Relaxed point defects in In2GaAs3 (I-4m2)

Each is one defect in a periodic cell, named by the atoms that it adds and removes. Nearby atoms may have rearranged, and its site needn't be the most stable one. Unless it was free, the lattice is the bulk crystal's, which may come from another functional.

One interstitial In atom (As27Ga9In19, charge +2, atomic moments summing to 0.6 μB), relaxed in r2SCAN+rVV10:
55
Lattice="12.5692 0 0 0 12.5692 0 6.2846 6.2846 8.9459" pbc="T T T"
Ga 8.314 0.111 0.011
Ga 0.038 4.204 0.014
Ga 8.387 4.206 0.015
In 10.475 10.477 0.004
As 2.125 4.177 1.325
As 6.3 4.18 1.329
As 10.497 4.172 1.323
As 2.148 8.364 1.343
As 6.269 8.373 1.346
As 2.146 12.545 1.339
As 6.266 12.543 1.344
As 10.501 8.282 1.42
As 10.496 12.673 1.436
In 2.093 2.082 2.871
In 6.268 2.085 2.872
In 2.092 6.259 2.884
In 6.267 6.263 2.886
In 2.101 10.453 2.903
In 6.259 10.456 2.915
In 10.478 2.219 3.038
In 10.48 6.146 3.012
In 10.462 10.46 3.109
As 4.182 6.331 4.437
As 4.183 14.592 4.425
As 8.347 6.328 4.464
As 12.596 6.307 4.471
As 4.18 10.459 4.469
As 8.312 10.469 4.517
As 12.623 10.465 4.506
As 8.331 14.618 4.475
As 12.613 14.629 4.481
In 4.176 4.17 5.837
In 8.504 4.196 5.912
In 12.434 4.193 5.933
In 16.741 8.38 6.037
In 16.742 12.538 6.025
In 8.369 8.379 6.072
In 12.547 8.374 6.057
In 12.551 12.549 6.059
In 8.37 12.552 6.073
As 6.385 16.773 7.508
As 14.57 16.781 7.524
As 6.262 8.427 7.603
As 10.465 8.408 7.615
As 14.653 8.431 7.598
As 6.258 12.546 7.6
As 14.662 12.548 7.596
As 10.467 12.583 7.613
As 10.461 16.78 7.623
Ga 10.494 6.322 8.928
Ga 6.385 6.382 8.944
Ga 10.499 10.497 8.944
Ga 6.396 14.595 8.93
Ga 14.598 14.591 8.945
Ga 10.495 14.668 8.929

Ga in place of one As atom (As26Ga10In18, charge -2), relaxed in r2SCAN+rVV10:
54
Lattice="12.5692 0 0 0 12.5692 0 6.2846 6.2846 8.9459" pbc="T T T"
Ga 0.014 0.019 0.002
Ga 4.229 4.225 0.002
Ga 8.37 4.223 0.005
Ga 4.262 8.432 0.034
Ga 12.579 8.393 0.03
Ga 8.335 8.429 0.094
As 2.119 4.175 1.342
As 10.489 4.18 1.345
Ga 6.277 8.291 1.267
As 2.113 8.372 1.304
As 10.5 8.372 1.331
As 6.296 12.543 1.339
As 2.119 12.561 1.338
As 10.481 12.555 1.34
As 6.296 4.145 1.372
In 6.312 6.34 2.847
In 6.301 10.306 2.788
In 6.271 2.041 2.904
In 2.092 2.078 2.931
In 10.468 2.078 2.924
In 2.138 6.291 2.902
In 10.478 6.286 2.922
In 2.129 10.44 2.915
In 10.473 10.447 2.935
As 4.25 10.488 4.442
As 4.235 6.255 4.462
As 8.38 6.26 4.475
As 12.6 6.297 4.461
As 8.353 10.469 4.456
As 12.594 10.508 4.476
As 4.19 14.649 4.495
As 8.367 14.643 4.483
As 12.564 14.676 4.5
In 8.383 8.373 6.011
In 12.569 8.396 6.026
In 16.751 8.379 5.985
In 8.364 12.519 6.029
In 16.702 12.519 6.041
In 8.355 16.754 6.028
In 16.726 16.766 6.038
In 12.55 12.574 6.091
In 12.558 16.785 6.063
As 6.28 8.397 7.596
As 10.47 8.419 7.604
As 14.677 8.421 7.596
As 6.26 12.59 7.604
As 10.423 12.596 7.615
As 14.665 12.614 7.641
As 6.264 16.769 7.614
As 10.433 16.804 7.594
As 14.67 16.786 7.615
Ga 10.508 6.319 8.931
Ga 14.657 6.319 8.928
Ga 6.303 10.496 8.943

Ga in place of one As atom (As26Ga10In18, charge -1, atomic moments summing to 0.6 μB), relaxed in r2SCAN+rVV10:
54
Lattice="12.5692 0 0 0 12.5692 0 6.2846 6.2846 8.9459" pbc="T T T"
Ga 0.019 0.025 0.005
Ga 4.196 8.298 0.043
Ga 0.013 8.406 0.007
Ga 4.223 12.558 0
Ga 8.373 8.396 0.07
Ga 6.291 8.364 1.237
As 2.118 4.175 1.34
As 6.299 4.192 1.332
As 10.498 4.185 1.34
As 2.087 8.364 1.325
As 10.516 8.381 1.323
As 2.119 12.557 1.34
As 10.49 12.558 1.34
As 6.302 12.535 1.357
In 2.086 2.078 2.924
In 6.268 2.07 2.898
In 10.474 2.082 2.915
In 2.092 6.277 2.909
In 6.261 6.304 2.903
In 10.496 6.291 2.901
In 6.314 10.316 2.864
In 2.127 10.447 2.918
In 10.484 10.454 2.925
As 4.188 6.292 4.476
As 8.392 6.315 4.457
As 12.577 6.282 4.489
As 4.236 10.498 4.456
As 8.383 10.486 4.472
As 12.594 10.497 4.475
As 4.19 14.665 4.479
As 8.369 14.678 4.463
As 12.564 14.67 4.493
In 8.384 8.402 6.036
In 12.57 8.396 6.03
In 16.747 8.406 6.016
In 16.726 12.542 6.032
In 8.337 12.558 6.008
In 8.365 16.771 6.022
In 16.736 16.762 6.035
In 12.559 12.572 6.073
In 12.561 16.76 6.07
As 6.28 8.404 7.604
As 10.479 8.375 7.613
As 14.666 8.41 7.611
As 10.414 12.547 7.571
As 6.264 12.601 7.605
As 14.678 12.607 7.612
As 10.452 16.74 7.623
As 6.277 16.789 7.601
As 14.674 16.776 7.619
Ga 14.666 6.306 8.943
Ga 6.309 10.503 8.942
Ga 10.492 10.48 8.927
Ga 14.684 10.514 8.935

In in place of one As atom (As26Ga9In19, charge -2), loosely relaxed in r2SCAN+rVV10:
54
Lattice="12.5692 0 0 0 12.5692 0 6.2846 6.2846 8.9459" pbc="T T T"
Ga 0.016 0.018 0
Ga 4.226 4.227 0.004
Ga 8.375 4.23 0.012
Ga 0.013 8.396 0.021
Ga 8.447 8.467 0.056
In 6.261 8.218 1.234
As 2.119 4.176 1.345
As 10.494 4.179 1.347
As 2.079 8.38 1.314
As 10.542 8.38 1.342
As 6.299 12.538 1.317
As 2.12 12.568 1.337
As 10.483 12.561 1.338
As 6.295 4.09 1.366
In 6.299 10.356 2.821
In 2.092 2.08 2.939
In 10.464 2.079 2.929
In 6.326 6.199 2.937
In 2.144 6.291 2.898
In 10.495 6.283 2.919
In 2.126 10.452 2.92
In 10.483 10.46 2.94
In 6.265 14.571 2.909
As 4.241 10.494 4.445
As 4.219 6.25 4.48
As 8.417 6.252 4.497
As 12.61 6.305 4.466
As 8.361 10.464 4.455
As 12.597 10.533 4.49
As 4.189 14.636 4.502
As 8.361 14.631 4.483
As 12.561 14.684 4.505
In 8.379 8.376 6.014
In 12.574 8.41 6.024
In 16.757 8.386 5.981
In 8.35 12.5 6.022
In 8.348 16.744 6.021
In 16.73 16.76 6.032
In 16.683 12.503 6.051
In 12.545 12.596 6.113
In 12.561 16.791 6.068
As 6.278 8.397 7.597
As 10.471 8.43 7.597
As 14.684 8.438 7.589
As 6.251 12.591 7.603
As 10.395 12.586 7.604
As 6.262 16.771 7.608
As 10.418 16.837 7.57
As 14.685 16.811 7.6
As 14.665 12.625 7.656
Ga 10.503 6.336 8.925
Ga 14.667 6.339 8.918
Ga 6.305 10.501 8.942
Ga 10.424 14.742 8.909

In in place of one As atom (As26Ga9In19, charge -1, atomic moments summing to 0.6 μB), loosely relaxed in r2SCAN+rVV10:
54
Lattice="12.5692 0 0 0 12.5692 0 6.2846 6.2846 8.9459" pbc="T T T"
Ga 8.483 8.421 0.03
Ga 4.223 12.556 0.001
In 6.277 8.317 1.233
As 2.115 4.174 1.342
As 6.295 4.165 1.316
As 10.5 4.188 1.337
As 2.047 8.366 1.338
As 10.559 8.387 1.334
As 6.307 12.545 1.347
As 2.12 12.557 1.338
As 10.499 12.564 1.338
In 2.09 2.075 2.926
In 6.27 2.064 2.887
In 10.476 2.085 2.914
In 2.074 6.272 2.911
In 10.498 6.29 2.9
In 6.318 10.394 2.917
In 2.13 10.455 2.919
In 10.499 10.466 2.928
In 6.251 6.173 2.997
As 4.152 6.293 4.5
As 8.408 6.308 4.475
As 12.568 6.281 4.502
As 4.227 10.51 4.467
As 8.404 10.486 4.478
As 12.603 10.507 4.483
As 4.196 14.668 4.474
As 8.368 14.678 4.454
As 12.565 14.671 4.491
In 8.382 8.405 6.042
In 12.571 8.403 6.032
In 16.746 8.42 6.021
In 16.719 12.548 6.029
In 8.325 12.557 5.989
In 8.372 16.767 6.019
In 16.741 16.761 6.033
In 12.564 12.584 6.079
In 12.563 16.753 6.077
As 10.396 12.524 7.542
As 6.279 8.409 7.605
As 10.479 8.37 7.613
As 14.666 8.418 7.614
As 6.262 12.602 7.596
As 14.687 12.618 7.611
As 10.442 16.738 7.617
As 6.282 16.789 7.595
As 14.689 16.795 7.607
Ga 6.308 6.309 8.944
Ga 14.677 6.315 8.943
Ga 6.31 10.511 8.94
Ga 10.48 10.477 8.922
Ga 14.689 10.526 8.931
Ga 10.361 14.565 8.927
Ga 6.3 14.692 8.94

As in place of one Ga atom (As76Ga24In50, charge +2), relaxed in r2SCAN+rVV10:
150
Lattice="-10.4743 -10.4743 -8.9459 -10.4743 10.4743 -8.9459 10.4743 -10.4743 -8.9459" pbc="T T T"
In -12.543 -8.319 -23.891
In -8.408 -8.32 -23.893
As -6.288 -12.553 -22.379
As -6.286 -8.395 -22.379
As -10.474 -8.375 -22.327
In -6.29 -10.473 -20.796
In -14.655 -6.29 -20.812
In -10.477 -6.26 -20.783
In -6.299 -6.29 -20.812
As -4.196 -14.655 -19.239
As -8.374 -10.473 -19.222
As -4.192 -10.474 -19.233
As -12.573 -6.281 -19.227
As -8.378 -6.283 -19.227
As -4.198 -6.294 -19.242
As -16.745 -2.11 -19.234
As -12.571 -2.094 -19.227
As -8.383 -2.095 -19.225
As -4.21 -2.111 -19.232
Ga -4.208 -16.737 -17.891
Ga -8.372 -12.57 -17.893
Ga -4.187 -12.565 -17.893
Ga 0.003 -12.568 -17.887
Ga -12.57 -8.371 -17.891
Ga -8.374 -8.374 -17.892
Ga -4.188 -8.38 -17.894
Ga -16.737 -4.207 -17.894
Ga -12.565 -4.186 -17.892
Ga -8.381 -4.188 -17.891
Ga -4.21 -4.21 -17.893
As -0.003 -0.004 -17.893
Ga 0.001 -16.723 -17.83
Ga 0 -4.221 -17.836
As -2.109 -16.743 -16.552
As -6.281 -12.572 -16.558
As -2.094 -12.568 -16.558
As -10.472 -8.372 -16.562
As -6.282 -8.377 -16.557
As -2.095 -8.381 -16.559
As -10.474 -4.191 -16.552
As -2.11 -4.208 -16.555
As -14.677 0 -16.551
As -10.474 0 -16.553
As -14.655 -4.195 -16.546
As -6.294 -4.197 -16.544
As -18.854 0.001 -16.528
As -6.272 -0.001 -16.548
As -2.096 0 -16.524
In -6.29 -14.654 -14.973
In -2.095 -14.643 -14.97
In 2.095 -14.643 -14.97
In -6.26 -10.476 -15.002
In -2.088 -10.475 -14.985
In 2.089 -10.474 -14.984
In -10.474 -6.288 -14.988
In -6.291 -6.297 -14.973
In -2.097 -6.307 -14.972
In 2.094 -6.304 -14.972
In -14.661 -2.099 -14.985
In -10.476 -2.096 -14.982
In -6.292 -2.102 -14.982
In -14.66 2.099 -14.985
In -10.475 2.094 -14.983
In -6.29 2.099 -14.982
In -2.07 -2.161 -14.946
In 2.065 -2.156 -14.948
As -8.375 -10.476 -13.458
As -4.194 -14.669 -13.42
As 0 -14.658 -13.415
As 4.193 -14.668 -13.419
As -4.184 -10.474 -13.423
As 0 -10.474 -13.419
As 4.185 -10.474 -13.422
As -12.554 -6.287 -13.405
As -8.396 -6.287 -13.406
As -4.194 -6.28 -13.42
As -0.001 -6.289 -13.417
As 4.192 -6.281 -13.419
As -12.571 -2.095 -13.42
As -8.382 -2.097 -13.418
As -4.19 -2.079 -13.432
As -0.002 -2.097 -13.382
As -12.57 2.094 -13.421
As -8.381 2.092 -13.42
As -4.189 2.079 -13.432
In -4.171 -12.57 -11.87
In -0.003 -12.562 -11.854
In 4.164 -12.57 -11.868
In -8.321 -12.545 -11.895
In -8.323 -8.409 -11.892
In -4.172 -8.379 -11.869
In -0.003 -8.385 -11.855
In 4.166 -8.379 -11.867
In -12.575 -4.185 -11.855
In -8.377 -4.187 -11.854
In -4.183 -4.185 -11.865
In 4.178 -4.184 -11.866
In -12.571 -0.001 -11.857
In -8.381 -0.002 -11.856
In -12.577 4.183 -11.857
In -8.377 4.183 -11.857
In -0.002 -4.212 -11.838
In -4.189 0 -11.849
In -0.003 0.001 -11.822
As -10.478 -8.382 -10.311
As -6.271 -8.364 -10.287
As -2.096 -8.376 -10.282
As 2.092 -8.376 -10.28
As 6.266 -8.364 -10.283
As -10.475 -4.202 -10.289
As -6.28 -4.181 -10.293
As -2.099 -4.189 -10.282
As 2.097 -4.189 -10.282
As -10.475 0 -10.286
As -6.284 0.001 -10.285
As -2.103 0.003 -10.274
As -10.476 4.202 -10.292
As -6.279 4.183 -10.295
As -10.478 8.377 -10.318
Ga -6.249 -10.473 -9.01
Ga -2.095 -10.471 -8.952
Ga 2.097 -10.471 -8.951
Ga 6.252 -10.475 -9.006
Ga -6.265 -6.264 -8.946
Ga -2.091 -6.281 -8.947
Ga 2.096 -6.28 -8.945
Ga -6.281 -2.09 -8.946
Ga -2.096 -2.095 -8.947
Ga -10.472 2.097 -8.942
Ga -6.281 2.097 -8.948
As -8.365 -6.269 -7.606
As -4.181 -6.279 -7.6
As 0.001 -6.284 -7.608
As 4.183 -6.278 -7.598
As -8.376 -2.093 -7.611
As -4.189 -2.098 -7.611
As 0.003 -2.101 -7.619
As -8.375 2.095 -7.613
As -4.189 2.099 -7.611
As -8.365 6.27 -7.61
In -4.213 0 -6.055
In 0.001 -0.001 -6.07
In -4.186 -4.181 -6.029
In -0.001 -4.188 -6.045
In -4.185 4.18 -6.027
As -2.08 -4.19 -4.462
As 2.078 -4.191 -4.463
As -2.098 0 -4.512
In -2.163 -2.069 -2.95
In -2.161 2.066 -2.945

As in place of one In atom (As76Ga25In49, charge +2), relaxed in r2SCAN+rVV10:
150
Lattice="-10.4743 -10.4743 -8.9459 -10.4743 10.4743 -8.9459 10.4743 -10.4743 -8.9459" pbc="T T T"
In -8.344 -12.529 -23.913
In -8.345 -8.423 -23.912
As -6.262 -12.598 -22.359
As -6.264 -8.351 -22.359
As -10.476 -8.484 -22.261
In -6.28 -10.475 -20.865
In -14.7 -6.245 -20.807
In -6.25 -6.244 -20.807
In -10.476 -6.276 -20.746
As -8.464 -10.473 -19.306
As -4.174 -14.684 -19.212
As -4.224 -10.475 -19.235
As -4.173 -6.267 -19.212
As -12.594 -6.249 -19.241
As -8.355 -6.248 -19.242
As -16.761 -2.091 -19.232
As -12.568 -2.09 -19.241
As -8.38 -2.089 -19.241
As -4.187 -2.092 -19.231
Ga 0.002 -16.768 -17.886
Ga -4.193 -12.573 -17.901
Ga -4.192 -8.374 -17.9
Ga -12.522 -8.317 -17.905
Ga -8.424 -8.316 -17.907
Ga -16.764 -4.165 -17.874
Ga -12.566 -4.16 -17.885
Ga -8.381 -4.159 -17.884
Ga -4.183 -4.166 -17.874
Ga 0.001 -4.182 -17.886
As -2.098 -12.569 -16.559
As -6.313 -12.542 -16.596
As -6.312 -8.406 -16.596
As -2.097 -8.383 -16.559
As -14.661 -4.19 -16.555
As -10.474 -4.175 -16.55
As -6.287 -4.19 -16.553
As -18.848 -0.001 -16.569
As -14.65 0 -16.555
As -10.471 0.001 -16.555
As -6.293 0 -16.555
As -2.093 -0.003 -16.57
As -2.072 -16.78 -16.519
As -10.473 -8.368 -16.54
As -2.074 -4.173 -16.52
In -2.103 -14.661 -14.984
In 2.104 -14.66 -14.983
In -6.292 -10.475 -14.985
In -2.094 -10.477 -14.984
In 2.094 -10.475 -14.984
In -14.639 -6.299 -15.006
In -10.474 -6.259 -14.969
In -6.31 -6.3 -15.006
In -2.102 -6.293 -14.983
In 2.104 -6.292 -14.983
In -14.641 -2.097 -14.988
In -10.473 -2.083 -14.971
In -6.305 -2.097 -14.987
In -2.129 -2.056 -14.967
In -2.132 2.049 -14.967
In -14.642 2.096 -14.989
In -10.475 2.085 -14.973
In -6.306 2.095 -14.988
As 0 -14.709 -13.432
As -4.209 -14.642 -13.444
As 4.209 -14.641 -13.443
As -8.378 -10.475 -13.421
As -4.195 -10.475 -13.431
As 0 -10.476 -13.422
As 4.194 -10.475 -13.431
As -12.57 -6.289 -13.42
As -8.38 -6.288 -13.42
As -4.208 -6.309 -13.444
As 4.208 -6.309 -13.443
As 0.001 -6.243 -13.432
As -12.568 -2.097 -13.41
As -8.38 -2.098 -13.41
As -4.21 -2.125 -13.412
As -12.569 2.095 -13.411
As -8.381 2.095 -13.41
As -4.211 2.121 -13.412
As 0 -1.996 -13.318
In -4.193 -12.563 -11.861
In 0 -12.588 -11.865
In 4.192 -12.563 -11.86
In -8.381 -8.381 -11.858
In -4.194 -8.387 -11.861
In 0 -8.364 -11.866
In 4.193 -8.387 -11.86
In -12.568 -4.195 -11.857
In -8.385 -4.196 -11.856
In -4.226 -4.233 -11.861
In 4.225 -4.231 -11.861
In -12.579 0 -11.854
In -8.37 -0.001 -11.855
In -4.194 -0.002 -11.918
As 0.003 -0.002 -11.85
In -12.566 4.194 -11.858
In -8.384 4.193 -11.857
In -0.001 -4.202 -11.8
As -2.006 0.002 -10.364
As -10.474 -8.38 -10.284
As -6.286 -8.387 -10.286
As -2.094 -8.384 -10.297
As 2.095 -8.384 -10.297
As 6.288 -8.385 -10.285
As -10.475 -4.201 -10.278
As -6.301 -4.21 -10.266
As -2.12 -4.224 -10.295
As 2.12 -4.226 -10.296
As -10.473 -0.002 -10.284
As -6.25 -0.002 -10.289
As -10.475 4.198 -10.279
As -6.301 4.206 -10.266
As -10.474 8.376 -10.285
Ga -10.468 -10.476 -8.963
Ga -6.26 -10.475 -8.954
Ga -2.082 -10.472 -8.955
Ga 2.09 -10.471 -8.955
Ga 6.268 -10.475 -8.953
Ga 2.05 -2.152 -8.963
Ga -10.472 -2.098 -8.95
Ga -6.277 -2.101 -8.955
Ga -2.048 -2.149 -8.963
Ga -10.471 2.098 -8.95
Ga -6.276 2.099 -8.955
Ga -6.29 -6.309 -8.928
Ga -2.092 -6.312 -8.939
Ga 2.095 -6.312 -8.939
Ga 6.294 -6.308 -8.927
As -8.399 -6.305 -7.574
As -4.187 -6.284 -7.609
As 0 -6.297 -7.606
As 4.189 -6.285 -7.608
As -8.374 -2.094 -7.613
As -4.16 -2.068 -7.65
As 0 -2.102 -7.596
As -8.373 2.093 -7.613
As -4.159 2.068 -7.649
As -8.399 6.303 -7.574
In -4.165 -4.176 -6.061
In 4.165 -4.176 -6.062
In 0 -4.214 -6.026
In -4.183 -0.001 -6.039
In 0 0 -6.023
As -2.094 -4.188 -4.476
As 2.094 -4.188 -4.476
As -2.098 -0.001 -4.476
In -2.095 -2.096 -2.913
In 2.094 -2.096 -2.914
In -2.095 2.093 -2.912
